Relaxed crystal structures

Gd2V2O7 (P-1), relaxed in r2SCAN+U:
{"group": "P-1", "cell": {"a": 6.733, "b": 6.869, "c": 6.933, "alpha": 87.02, "beta": 63.43, "gamma": 85.34}, "sites": [["Gd", "2i", 0.2224, 0.4093, 0.2227], ["Gd", "2i", 0.2437, 0.8452, 0.828], ["V", "2i", 0.2242, 0.9274, 0.3469], ["V", "2i", 0.3111, 0.3368, 0.7076], ["O", "2i", 0.0195, 0.8854, 0.6382], ["O", "2i", 0.1408, 0.1819, 0.9313], ["O", "2i", 0.1528, 0.4633, 0.5912], ["O", "2i", 0.2327, 0.7594, 0.1743], ["O", "2i", 0.3791, 0.5154, 0.8524], ["O", "2i", 0.403, 0.1312, 0.236], ["O", "2i", 0.4451, 0.8099, 0.445]]}

IrVO5 (C2/c), relaxed in r2SCAN+U:
{"group": "C2/c", "cell": {"a": 7.639, "b": 7.621, "c": 7.215, "beta": 119.27}, "sites": [["Ir", "4a", 0, 0, 0], ["V", "4e", 0, 0.3847, 0.25], ["O", "4e", 0, 0.9534, 0.25], ["O", "8f", 0.0166, 0.2509, 0.4474], ["O", "8f", 0.2066, 0.4805, 0.8439]]}

IrVO5 (Pnma), relaxed in r2SCAN+U:
{"group": "Pnma", "cell": {"a": 11.656, "b": 5.424, "c": 6.772}, "sites": [["Ir", "4c", 0.0569, 0.25, 0.3417], ["V", "4c", 0.3434, 0.25, 0.532], ["O", "4b", 0, 0, 0.5], ["O", "8d", 0.1195, 1.0058, 0.1656], ["O", "4c", 0.1994, 0.25, 0.4935], ["O", "4c", 0.4148, 0.25, 0.3141]]}

VSbO5 (C2/c), relaxed in r2SCAN+U:
{"group": "C2/c", "cell": {"a": 7.708, "b": 7.781, "c": 7.327, "beta": 118.65}, "sites": [["Sb", "4a", 0, 0, 0], ["V", "4e", 0, 0.3827, 0.25], ["O", "4e", 0, 0.9242, 0.25], ["O", "8f", 0.0095, 0.2488, 0.4379], ["O", "8f", 0.2066, 0.4907, 0.8485]]}
